Relaxed point defects in MgZnSiO4 (Imma)

Each is one defect in a periodic cell, named by the atoms that it adds and removes. Nearby atoms may have rearranged, and its site needn't be the most stable one. Unless it was free, the lattice is the bulk crystal's, which may come from another functional.

Si in place of one O atom (Mg16O63Si17Zn16, charge -1, atomic moments summing to 0.5 μB), loosely relaxed in r2SCAN:
112
Lattice="-5.6906 0 -8.3388 -5.6906 0 8.3388 0 11.5079 0" pbc="T T T"
Mg -5.69 8.63 -8.056
O -5.691 6.053 -6.301
O -5.69 11.217 -6.296
Si -5.692 2.892 -5.957
O -5.69 8.633 -5.967
Si -5.69 7.163 -5.153
Si -5.69 10.101 -5.15
Mg -8.517 0.001 -4.159
Mg -2.863 0.001 -4.16
Mg -8.515 5.752 -4.16
Mg -2.866 5.752 -4.161
O -7.058 7.179 -4.248
O -4.323 7.178 -4.248
O -7.058 10.084 -4.247
O -4.322 10.084 -4.247
O -7.098 1.383 -3.901
O -4.283 1.382 -3.904
Mg -8.494 2.876 -3.941
Mg -2.886 2.876 -3.94
O -7.099 4.369 -3.895
O -4.282 4.368 -3.897
Si -5.69 1.38 -3.102
Si -5.69 4.373 -3.099
O -8.538 8.631 -2.395
O -2.843 8.631 -2.394
O -5.69 2.875 -2.275
O -8.539 0.096 -2.051
O -5.69 0.1 -2.053
O -2.842 0.097 -2.051
O -8.538 5.659 -2.054
O -5.69 5.654 -2.051
O -2.843 5.657 -2.053
Zn -7.107 7.209 -2.094
Zn -4.273 7.208 -2.094
Zn -1.425 7.21 -2.087
Zn -9.956 10.051 -2.086
Zn -7.108 10.053 -2.093
Zn -4.273 10.054 -2.093
Zn -1.424 10.051 -2.086
O -8.515 2.876 -1.848
O -2.865 2.876 -1.846
O -5.69 8.632 -1.777
Si -8.51 1.385 -1.04
Si -2.87 1.385 -1.039
Si -8.508 4.369 -1.045
Si -2.871 4.369 -1.042
O -9.906 1.407 -0.196
O -1.474 1.407 -0.194
Mg -5.69 2.877 -0.249
O -9.906 4.348 -0.203
O -1.474 4.349 -0.199
O -7.172 1.404 -0.108
O -4.209 1.404 -0.107
O -7.172 4.349 -0.109
O -4.208 4.349 -0.108
Mg -5.69 5.76 0.002
Mg -5.69 11.501 0
O -9.886 7.182 0.064
O -7.157 7.182 0.1
O -4.224 7.182 0.1
O -1.494 7.182 0.063
O -9.888 10.08 0.065
O -7.157 10.081 0.101
O -4.223 10.081 0.101
O -1.492 10.081 0.065
Mg -5.69 8.631 0.25
Si -8.533 7.159 0.969
Si -2.848 7.159 0.969
Si -8.534 10.104 0.97
Si -2.847 10.104 0.97
O -5.69 2.877 1.74
O -8.542 8.631 1.814
O -2.838 8.631 1.814
Zn -9.834 1.376 1.893
Zn -1.548 1.379 1.894
Zn -9.817 4.372 1.875
Zn -1.555 4.38 1.883
O -8.525 5.911 2.039
O -2.855 5.912 2.04
O -8.527 11.351 2.04
O -2.854 11.351 2.041
Zn -7.069 1.449 2.114
Zn -4.312 1.449 2.116
Zn -7.065 4.302 2.12
Zn -4.313 4.302 2.118
O -5.69 5.898 2.116
O -5.69 11.364 2.116
O -5.69 8.63 2.35
O -8.373 2.875 2.401
O -3.006 2.874 2.401
Si -5.69 7.149 3.186
Si -5.69 10.112 3.185
Mg -8.546 8.631 3.915
Mg -2.834 8.631 3.915
O -7.064 7.173 4.065
O -4.317 7.173 4.065
O -7.063 10.088 4.066
O -4.317 10.089 4.065
O -7.059 1.395 4.279
O -4.322 1.395 4.28
O -7.059 4.358 4.279
O -4.322 4.358 4.279
Si -5.691 1.378 5.161
Si -5.69 4.376 5.161
O -5.691 2.877 5.968
O -5.691 0.118 6.215
O -5.691 5.637 6.213
Zn -4.266 7.211 6.252
O -5.69 8.631 6.563
Mg -5.69 2.877 8.014
Mg -5.69 5.77 8.333
Mg -5.69 11.493 8.332

Si in place of one Mg atom (Mg15O64Si17Zn16, charge +2), loosely relaxed in r2SCAN:
112
Lattice="-5.6906 0 -8.3388 -5.6906 0 8.3388 0 11.5079 0" pbc="T T T"
Mg -5.702 8.63 -8.086
O -5.701 2.877 -6.578
Zn -4.279 1.455 -6.253
Zn -4.278 4.299 -6.253
O -5.701 5.879 -6.221
O -5.701 11.383 -6.221
O -5.702 8.631 -5.989
Si -5.702 7.144 -5.161
Si -5.702 10.118 -5.161
O -7.074 7.162 -4.271
O -4.332 7.162 -4.271
O -7.073 10.099 -4.271
O -4.332 10.098 -4.27
Mg -8.533 5.758 -4.159
Mg -2.873 5.759 -4.157
Mg -8.532 11.503 -4.159
Mg -2.873 11.501 -4.157
O -4.342 1.449 -4.051
O -7.062 1.45 -4.052
O -7.062 4.303 -4.051
O -4.342 4.304 -4.051
Mg -8.551 2.876 -3.929
Mg -2.855 2.876 -3.927
Si -5.703 1.369 -3.158
Si -5.703 4.382 -3.158
O -8.551 8.63 -2.402
O -2.852 8.63 -2.402
O -5.703 2.876 -2.189
O -5.701 0.113 -2.119
O -5.701 5.64 -2.119
Zn -7.124 7.224 -2.103
Zn -4.28 7.226 -2.1
Zn -1.43 7.212 -2.082
Zn -7.123 10.037 -2.103
Zn -4.28 10.035 -2.099
Zn -1.43 10.049 -2.082
O -8.511 0.151 -2.043
O -2.891 0.152 -2.042
O -8.512 5.602 -2.043
O -2.894 5.6 -2.041
O -8.552 2.877 -1.865
O -2.854 2.874 -1.86
O -5.703 8.63 -1.765
Si -8.51 1.419 -1.025
Si -2.896 1.416 -1.019
Si -8.512 4.334 -1.025
Si -2.892 4.333 -1.022
Si -5.708 2.88 -0.255
O -7.014 1.577 -0.222
O -4.394 1.582 -0.219
O -7.017 4.178 -0.221
O -4.391 4.172 -0.223
O -9.837 1.425 -0.08
O -1.564 1.426 -0.081
O -9.839 4.328 -0.08
O -1.565 4.326 -0.079
Mg -0.012 0.005 0.005
Mg -0.012 5.749 0.004
Mg -5.705 5.784 -0.018
Mg -5.702 11.475 -0.019
O -7.184 7.136 0.085
O -4.223 7.134 0.085
O -9.923 7.162 0.086
O -1.482 7.162 0.084
O -9.923 10.1 0.086
O -7.184 10.125 0.085
O -4.222 10.124 0.085
O -1.48 10.098 0.084
Mg -5.702 8.631 0.259
Si -8.556 7.142 0.974
Si -2.849 7.143 0.972
Si -8.556 10.12 0.975
Si -2.848 10.12 0.972
O -5.701 2.876 1.498
O -8.542 8.631 1.799
O -2.86 8.631 1.798
O -8.539 5.874 2.034
O -2.864 5.875 2.032
O -8.539 11.388 2.034
O -2.863 11.386 2.034
Zn -4.273 1.407 2.145
Zn -1.431 1.453 2.087
Zn -4.274 4.345 2.146
Zn -1.431 4.3 2.089
O -5.703 5.868 2.11
O -5.703 11.394 2.11
Zn -7.128 1.409 2.151
Zn -7.128 4.344 2.15
O -8.494 2.877 2.369
O -2.907 2.877 2.367
O -5.703 8.63 2.352
Si -5.701 7.142 3.187
Si -5.701 10.119 3.186
Mg -8.542 8.631 3.9
Mg -2.863 8.631 3.899
O -7.073 7.151 4.071
O -4.331 7.152 4.073
O -7.072 10.109 4.071
O -4.332 10.109 4.073
O -7.064 1.421 4.254
O -4.341 1.421 4.251
O -7.064 4.332 4.253
O -4.342 4.332 4.251
Si -5.701 1.389 5.165
Si -5.702 4.363 5.165
O -5.703 2.876 5.992
O -5.701 0.157 6.242
O -5.702 5.595 6.242
Zn -4.279 7.212 6.262
Zn -4.279 10.049 6.262
O -5.701 8.63 6.553
Mg -5.701 2.876 8.077

Si in place of one Zn atom (Mg16O64Si17Zn15, charge +2), relaxed in r2SCAN:
112
Lattice="-5.6906 0 -8.3388 -5.6906 0 8.3388 0 11.5079 0" pbc="T T T"
Mg -5.704 8.609 -8.093
O -5.496 2.544 -6.509
Zn -4.27 4.295 -6.258
O -5.701 5.86 -6.222
O -5.53 11.47 -6.222
O -5.677 8.642 -5.996
Si -5.69 7.14 -5.16
Si -5.643 10.123 -5.163
O -4.385 1.345 -4.31
O -7.057 7.169 -4.268
O -4.319 7.151 -4.273
O -7.031 10.134 -4.317
O -4.286 10.086 -4.271
Mg -2.841 5.747 -4.162
O -7.099 1.413 -4.118
O -7.049 4.328 -4.115
O -4.302 4.298 -4.149
Mg -8.549 2.88 -3.909
Mg -2.84 2.851 -3.919
Si -5.718 1.366 -3.268
Si -5.672 4.348 -3.232
O -5.64 2.84 -2.435
O -8.523 8.641 -2.407
O -2.845 8.625 -2.397
O -5.672 0.148 -2.178
O -2.857 0.163 -2.073
O -5.674 5.58 -2.149
O -2.822 5.58 -2.053
Zn -7.115 7.206 -2.089
Zn -4.27 7.208 -2.084
Zn -4.265 10.038 -2.079
Zn -7.114 10.056 -2.096
O -8.551 0.147 -2.009
O -8.551 5.58 -2.035
O -8.584 2.84 -1.752
O -2.837 2.871 -1.819
O -5.706 8.643 -1.777
Si -2.847 1.391 -0.985
Si -8.553 4.347 -0.952
Si -2.832 4.35 -0.969
Si -8.506 1.366 -0.919
Mg -5.675 2.879 -0.278
O -7.125 1.414 -0.069
O -4.206 1.42 -0.078
O -1.47 1.412 -0.095
O -7.176 4.327 -0.069
O -4.205 4.334 -0.085
Mg -5.677 -0.001 -0.011
O -9.923 4.298 -0.034
O -1.462 4.292 -0.036
Mg -5.68 5.759 -0.027
O -9.837 1.343 0.126
O -9.909 7.151 0.091
O -7.172 7.169 0.086
O -4.218 7.177 0.061
O -1.48 7.152 0.083
O -9.942 10.086 0.088
O -7.198 10.136 0.134
O -4.219 10.101 0.078
O -1.472 10.097 0.096
Mg -5.706 8.635 0.261
Si -8.538 7.141 0.978
Si -2.858 7.157 0.965
Si -8.585 10.123 0.98
Si -2.853 10.118 0.973
O -5.712 2.915 1.785
O -8.552 8.643 1.814
O -2.852 8.638 1.798
Zn -1.498 1.454 2.046
O -8.527 5.86 2.038
O -2.834 11.374 2.038
O -8.701 11.474 2.038
Si -9.956 1.362 2.079
Zn -7.027 1.453 2.111
Zn -4.264 1.475 2.076
Zn -4.269 4.329 2.081
Zn -7.053 4.383 2.068
Zn -1.489 4.39 2.084
O -5.672 5.924 2.103
O -2.867 5.925 2.053
O -5.703 11.372 2.117
O -8.721 2.542 2.325
O -2.819 2.915 2.368
O -5.686 8.637 2.356
Si -5.68 7.156 3.19
Si -5.683 10.116 3.182
Mg -8.525 8.609 3.912
Mg -2.833 8.634 3.892
O -7.058 7.153 4.073
O -4.321 7.175 4.095
O -7.064 10.097 4.06
O -4.318 10.1 4.077
Mg -2.86 -0.001 4.165
O -7.064 1.411 4.25
O -4.327 1.421 4.233
O -7.072 4.292 4.191
O -4.329 4.334 4.242
Mg -2.856 5.76 4.185
Mg -8.502 11.482 4.21
Si -5.687 1.391 5.14
Si -5.704 4.35 5.124
O -5.698 2.871 5.974
O -5.677 0.162 6.228
O -5.712 5.581 6.208
Zn -7.115 7.197 6.249
Zn -4.267 7.208 6.244
Zn -7.111 10.031 6.245
Zn -4.268 10.038 6.24
O -5.692 8.624 6.555
Mg -5.692 2.849 8.075
Mg -5.694 5.747 8.316
Mg -5.725 11.483 8.284

One O vacancy (Mg32O127Si32Zn32, charge +2), relaxed in r2SCAN:
223
Lattice="11.3812 0 -8.3388 -11.3812 0 -8.3388 0 11.5079 -8.3388" pbc="T T T"
O 0 11.426 -22.895
O 0 8.655 -22.664
Si 0 7.154 -21.84
Si 0 10.128 -21.824
O -1.373 10.111 -20.948
O 1.373 10.111 -20.948
Mg -2.874 11.494 -20.808
Mg 2.874 11.494 -20.808
O -2.843 8.632 -19.073
O 2.843 8.632 -19.073
O 0 5.58 -18.793
Zn -4.269 7.212 -18.771
Zn -1.423 7.216 -18.778
Zn 1.423 7.216 -18.778
Zn 4.269 7.212 -18.771
Zn -4.275 10.045 -18.755
Zn -1.427 10.049 -18.753
Zn 1.427 10.049 -18.753
Zn 4.275 10.045 -18.755
O -5.69 8.631 -18.458
O 0 8.62 -18.454
O 5.691 8.631 -18.458
Si -2.819 4.36 -17.623
Si 2.819 4.36 -17.623
Mg 0 2.877 -17.156
O -4.184 4.338 -16.731
O -1.429 4.294 -16.694
O 1.429 4.294 -16.694
O 4.184 4.338 -16.731
Mg 0 5.77 -16.709
O -7.167 7.163 -16.597
O -4.22 7.175 -16.602
O -1.478 7.154 -16.572
O 1.478 7.154 -16.572
O 4.22 7.176 -16.602
O 7.167 7.163 -16.597
O -9.903 10.109 -16.572
O -7.161 10.087 -16.602
O -4.215 10.099 -16.597
O -1.477 10.091 -16.6
O 1.477 10.091 -16.6
O 4.215 10.099 -16.597
O 7.161 10.087 -16.602
O 9.903 10.109 -16.572
Mg -5.691 8.631 -16.42
Mg 0 8.636 -16.42
Mg 5.691 8.631 -16.42
Si -2.862 7.172 -15.703
Si 2.862 7.173 -15.703
Si -8.519 10.09 -15.703
Si -2.846 10.131 -15.704
Si 2.846 10.131 -15.704
Si 8.519 10.09 -15.703
O -8.531 8.617 -14.872
O -2.85 8.646 -14.872
O 2.851 8.646 -14.872
O 8.531 8.617 -14.872
Zn -1.534 1.293 -14.593
Zn 1.534 1.293 -14.593
Zn -4.305 4.307 -14.573
Zn 4.305 4.307 -14.573
Zn -1.534 4.462 -14.592
Zn 1.534 4.462 -14.592
O 0 5.836 -14.556
O -8.54 5.891 -14.633
O -5.7 5.898 -14.559
O -2.887 5.934 -14.614
O 2.887 5.934 -14.614
O 5.7 5.898 -14.559
O 8.54 5.891 -14.633
O -8.494 11.329 -14.614
O 0 11.349 -14.573
O 8.494 11.329 -14.614
O -5.681 11.363 -14.559
O -2.842 11.372 -14.633
O 2.842 11.372 -14.633
O 5.681 11.363 -14.559
O -2.711 2.877 -14.327
O 2.711 2.877 -14.327
O -5.691 8.631 -14.317
O 0 8.606 -14.325
O 5.691 8.631 -14.317
Si -5.699 7.145 -13.487
Si 0 7.134 -13.485
Si 5.699 7.145 -13.487
Si -5.682 10.116 -13.487
Si 0 10.108 -13.501
Si 5.682 10.116 -13.487
Mg -8.532 8.631 -12.772
Mg -2.85 8.631 -12.772
Mg 2.85 8.631 -12.772
Mg 8.532 8.631 -12.772
O -10.016 7.177 -12.601
O -7.068 7.166 -12.593
O -4.333 7.171 -12.588
O -1.373 7.15 -12.61
O 1.373 7.15 -12.61
O 4.333 7.17 -12.588
O 7.068 7.166 -12.593
O 10.016 7.177 -12.601
O -7.048 10.091 -12.588
O -4.313 10.095 -12.593
O -1.365 10.084 -12.601
O 1.365 10.084 -12.601
O 4.313 10.095 -12.593
O 7.048 10.091 -12.588
O -1.359 1.413 -12.464
O 1.359 1.413 -12.464
O -1.359 4.341 -12.464
O 1.359 4.341 -12.464
Mg -8.54 5.756 -12.517
Mg -2.874 5.768 -12.469
Mg 2.874 5.768 -12.469
Mg 8.54 5.756 -12.517
Mg -2.842 11.506 -12.517
Mg 2.842 11.506 -12.517
O -7.066 1.416 -12.419
O -4.321 1.431 -12.437
O 4.321 1.431 -12.438
O 7.066 1.416 -12.419
O -10.006 4.349 -12.448
O -7.066 4.339 -12.419
O -4.32 4.324 -12.437
O 4.321 4.324 -12.437
O 7.067 4.339 -12.419
O 10.006 4.349 -12.448
Mg -8.539 2.877 -12.257
Mg -2.83 2.877 -12.252
Mg 2.83 2.877 -12.252
Mg 8.539 2.877 -12.257
Si -5.696 1.394 -11.532
Si 0 1.384 -11.543
Si 5.696 1.394 -11.532
Si -5.696 4.361 -11.532
Si 0 4.371 -11.543
Si 5.696 4.361 -11.532
O -5.697 2.877 -10.699
O 0 2.877 -10.73
O 5.697 2.877 -10.699
O -2.843 8.631 -10.734
O 2.843 8.631 -10.734
O 0 0.143 -10.476
O -5.698 0.152 -10.459
O 5.698 0.152 -10.459
O -5.698 5.603 -10.459
O 0 5.612 -10.476
O 5.698 5.603 -10.459
O -2.848 0.149 -10.398
O 2.848 0.149 -10.398
O -8.575 0.158 -10.354
O 8.575 0.158 -10.354
O -8.575 5.596 -10.354
O -2.848 5.605 -10.398
O 2.848 5.605 -10.398
O 8.575 5.596 -10.354
Zn -4.275 7.217 -10.416
Zn -1.427 7.214 -10.414
Zn 1.427 7.214 -10.414
Zn 4.275 7.217 -10.416
Zn -1.423 10.046 -10.44
Zn 1.423 10.046 -10.44
Zn -4.269 10.051 -10.432
Zn 4.269 10.051 -10.432
O -2.846 2.877 -10.161
O 2.846 2.877 -10.161
O -8.589 2.877 -10.112
O 8.589 2.877 -10.112
O 0 8.642 -10.116
Si -8.562 1.395 -9.285
Si -2.851 1.393 -9.324
Si 2.851 1.393 -9.324
Si 8.562 1.395 -9.285
Si -2.851 4.361 -9.324
Si 2.851 4.361 -9.324
Mg -5.697 2.877 -8.598
Mg 0 2.877 -8.612
Mg 5.697 2.877 -8.598
O -7.197 1.416 -8.392
O -4.221 1.421 -8.431
O -1.477 1.415 -8.44
O 1.477 1.415 -8.44
O 4.221 1.421 -8.431
O 7.197 1.416 -8.392
O -9.952 1.46 -8.355
O 9.952 1.46 -8.355
O -4.221 4.332 -8.431
O -1.477 4.338 -8.44
O 1.477 4.338 -8.44
O 4.221 4.332 -8.431
Mg 0 11.493 -8.371
Mg -5.691 0 -8.342
Mg 0 0 -8.345
Mg 5.692 0 -8.342
Mg -5.691 5.754 -8.342
Mg 0 5.754 -8.345
Mg 5.691 5.754 -8.342
O -1.477 7.171 -8.261
O 1.477 7.171 -8.261
Mg 0 8.627 -8.081
Si -2.846 7.132 -7.366
Si 2.846 7.132 -7.366
O -5.709 2.877 -6.553
O 0 2.877 -6.575
O 5.709 2.877 -6.553
Zn -4.252 1.454 -6.26
Zn -1.422 1.455 -6.278
Zn 1.422 1.455 -6.278
Zn 4.252 1.454 -6.26
Zn -4.252 4.3 -6.26
Zn -1.422 4.299 -6.278
Zn 1.422 4.299 -6.278
Zn 4.252 4.3 -6.26
Zn -7.076 1.447 -6.234
Zn 7.076 1.447 -6.234
O 0 5.913 -6.234
O -2.849 2.877 -5.958
O 2.849 2.877 -5.958
O -1.375 1.406 -4.11
O 1.375 1.406 -4.11
Si 0 1.374 -3.238
Si 0 4.381 -3.238
O 0 2.877 -2.436
O 0 0.175 -2.116

One Mg vacancy (Mg31O128Si32Zn32, charge -2), relaxed in r2SCAN:
223
Lattice="11.3812 0 -8.3388 -11.3812 0 -8.3388 0 11.5079 -8.3388" pbc="T T T"
O 0 11.362 -22.759
O 0 8.632 -22.623
Si 0 7.142 -21.822
Si 0 10.107 -21.767
O -1.38 10.056 -20.881
O 1.381 10.056 -20.881
O -2.858 8.616 -19.054
O 2.858 8.616 -19.054
O 0 5.614 -18.804
Zn -1.427 7.202 -18.753
Zn 1.428 7.201 -18.753
Zn -4.276 10.048 -18.77
Zn -1.425 10.046 -18.753
Zn 1.425 10.046 -18.753
Zn 4.276 10.048 -18.77
Zn -7.134 10.059 -18.737
Zn 7.135 10.059 -18.737
O -5.695 8.625 -18.453
O 5.695 8.625 -18.453
O 0 8.619 -18.445
Si -2.85 4.358 -17.671
Si 2.85 4.358 -17.671
Mg 0 2.701 -16.967
O -1.48 4.326 -16.791
O 1.48 4.326 -16.791
Mg 0 5.709 -16.679
O -7.161 7.167 -16.584
O -4.21 7.164 -16.582
O -1.473 7.157 -16.586
O 1.473 7.157 -16.586
O 4.21 7.164 -16.582
O 7.162 7.167 -16.584
O -9.801 10.03 -16.582
O 9.801 10.03 -16.582
O -7.105 10.092 -16.563
O -4.2 10.086 -16.59
O -1.471 10.087 -16.585
O 1.471 10.087 -16.585
O 4.2 10.086 -16.59
O 7.105 10.092 -16.563
Mg -5.676 8.627 -16.415
Mg 0 8.616 -16.41
Mg 5.676 8.627 -16.415
Si -2.839 7.133 -15.689
Si 2.839 7.133 -15.689
Si -8.49 10.099 -15.683
Si -2.838 10.113 -15.689
Si 2.838 10.113 -15.689
Si 8.49 10.099 -15.683
O 0 2.833 -14.925
O -2.839 8.624 -14.864
O 2.839 8.624 -14.864
Zn -1.384 1.303 -14.775
Zn 1.384 1.302 -14.775
O -8.482 8.614 -14.828
O 8.482 8.614 -14.828
Zn -1.407 4.224 -14.616
Zn 1.408 4.224 -14.616
Zn -7.096 4.307 -14.593
Zn -4.239 4.284 -14.598
Zn 4.239 4.284 -14.598
Zn 7.096 4.307 -14.593
O -8.524 5.892 -14.621
O -5.678 5.9 -14.558
O -2.836 5.884 -14.625
O 0 5.883 -14.558
O 2.836 5.884 -14.625
O 5.678 5.9 -14.558
O 8.524 5.892 -14.621
O -8.492 11.338 -14.603
O 8.492 11.339 -14.602
O -5.676 11.369 -14.552
O -2.848 11.369 -14.635
O 0 11.367 -14.57
O 2.848 11.369 -14.635
O 5.676 11.369 -14.552
O -2.834 2.846 -14.301
O 2.835 2.845 -14.301
O -5.673 8.632 -14.313
O 0 8.624 -14.324
O 5.673 8.632 -14.313
Si -5.674 7.146 -13.487
Si 0 7.135 -13.494
Si 5.674 7.146 -13.487
Si -5.681 10.122 -13.484
Si 0 10.12 -13.486
Si 5.681 10.122 -13.484
Mg -8.525 8.625 -12.753
Mg 8.525 8.625 -12.753
Mg -2.817 8.648 -12.74
Mg 2.817 8.648 -12.74
O -10.009 7.159 -12.59
O -7.044 7.166 -12.593
O -4.305 7.17 -12.595
O -1.365 7.171 -12.595
O 1.365 7.171 -12.595
O 4.306 7.17 -12.595
O 7.044 7.166 -12.593
O 10.009 7.159 -12.59
O -7.05 10.089 -12.589
O -4.315 10.096 -12.593
O -1.377 10.096 -12.621
O 1.377 10.096 -12.621
O 4.315 10.096 -12.593
O 7.05 10.09 -12.589
Mg -2.828 0.003 -12.516
Mg 2.828 0.003 -12.516
Mg -8.527 5.754 -12.508
Mg -2.823 5.754 -12.508
Mg 2.823 5.754 -12.508
Mg 8.527 5.754 -12.508
Mg -2.828 11.505 -12.501
Mg 2.828 11.505 -12.5
O -7.05 1.419 -12.428
O -4.315 1.412 -12.424
O -1.377 1.412 -12.395
O 1.377 1.412 -12.395
O 4.315 1.412 -12.424
O 7.05 1.419 -12.428
O -10.009 4.349 -12.426
O -7.044 4.343 -12.423
O -4.305 4.338 -12.422
O -1.365 4.337 -12.421
O 1.365 4.337 -12.421
O 4.306 4.338 -12.422
O 7.044 4.343 -12.423
O 10.009 4.349 -12.426
Mg -8.525 2.883 -12.264
Mg -2.817 2.86 -12.276
Mg 2.817 2.86 -12.276
Mg 8.525 2.883 -12.264
Si -5.681 1.386 -11.532
Si 0 1.388 -11.531
Si 5.681 1.386 -11.532
Si -5.674 4.363 -11.53
Si 0 4.373 -11.522
Si 5.674 4.363 -11.53
O -5.673 2.876 -10.704
O 0 2.885 -10.693
O 5.673 2.876 -10.704
O -2.835 8.663 -10.715
O 2.835 8.663 -10.715
O -5.676 0.139 -10.464
O 5.676 0.139 -10.464
O -5.678 5.608 -10.458
O 0 5.625 -10.458
O 5.678 5.608 -10.458
O -2.848 0.139 -10.382
O 0 0.141 -10.446
O 2.848 0.139 -10.382
O -8.492 0.17 -10.414
O 8.492 0.17 -10.414
O -8.524 5.616 -10.396
O -2.836 5.624 -10.391
O 2.836 5.624 -10.391
O 8.524 5.616 -10.396
Zn -7.096 7.201 -10.424
Zn -4.239 7.224 -10.418
Zn 4.239 7.224 -10.418
Zn 7.096 7.201 -10.424
Zn -1.408 7.284 -10.401
Zn 1.408 7.284 -10.401
O -8.482 2.894 -10.189
O -2.839 2.884 -10.152
O 2.839 2.884 -10.152
O 8.482 2.894 -10.189
Zn -1.384 10.206 -10.241
Zn 1.384 10.205 -10.241
O 0 8.675 -10.091
Si -8.49 1.409 -9.333
Si -2.838 1.395 -9.327
Si 2.838 1.395 -9.327
Si 8.49 1.409 -9.333
Si -2.839 4.376 -9.328
Si 2.839 4.375 -9.328
Mg -5.676 2.881 -8.602
Mg 0 2.892 -8.606
Mg 5.676 2.881 -8.602
O -7.105 1.417 -8.454
O 7.105 1.417 -8.454
O -4.2 1.422 -8.426
O -1.471 1.421 -8.431
O 1.471 1.421 -8.431
O 4.2 1.422 -8.426
O -9.801 1.478 -8.435
O 9.801 1.478 -8.435
O -7.161 4.341 -8.433
O -4.21 4.344 -8.435
O 4.21 4.344 -8.435
O 7.162 4.341 -8.433
O -1.473 4.351 -8.43
O 1.473 4.351 -8.43
Mg -5.661 0 -8.339
Mg 0 0 -8.339
Mg 5.661 0 -8.339
Mg -5.691 5.754 -8.339
Mg 0 5.799 -8.338
Mg 5.691 5.754 -8.339
O -1.48 7.182 -8.226
O 1.48 7.182 -8.226
Mg 0 8.807 -8.05
Si -2.85 7.15 -7.345
Si 2.85 7.15 -7.345
O -5.695 2.883 -6.563
O 0 2.889 -6.571
O 5.695 2.883 -6.563
Zn -7.134 1.449 -6.28
Zn 7.135 1.449 -6.28
Zn -1.425 1.462 -6.263
Zn 1.425 1.462 -6.263
Zn -1.428 4.307 -6.263
Zn 1.428 4.307 -6.263
Zn -4.276 1.461 -6.246
Zn 4.276 1.46 -6.246
O 0 5.894 -6.212
O -2.858 2.892 -5.963
O 2.858 2.892 -5.963
O -1.38 1.452 -4.135
O 1.381 1.452 -4.135
Si 0 1.401 -3.249
Si 0 4.366 -3.195
O 0 2.876 -2.393
O 0 0.146 -2.258
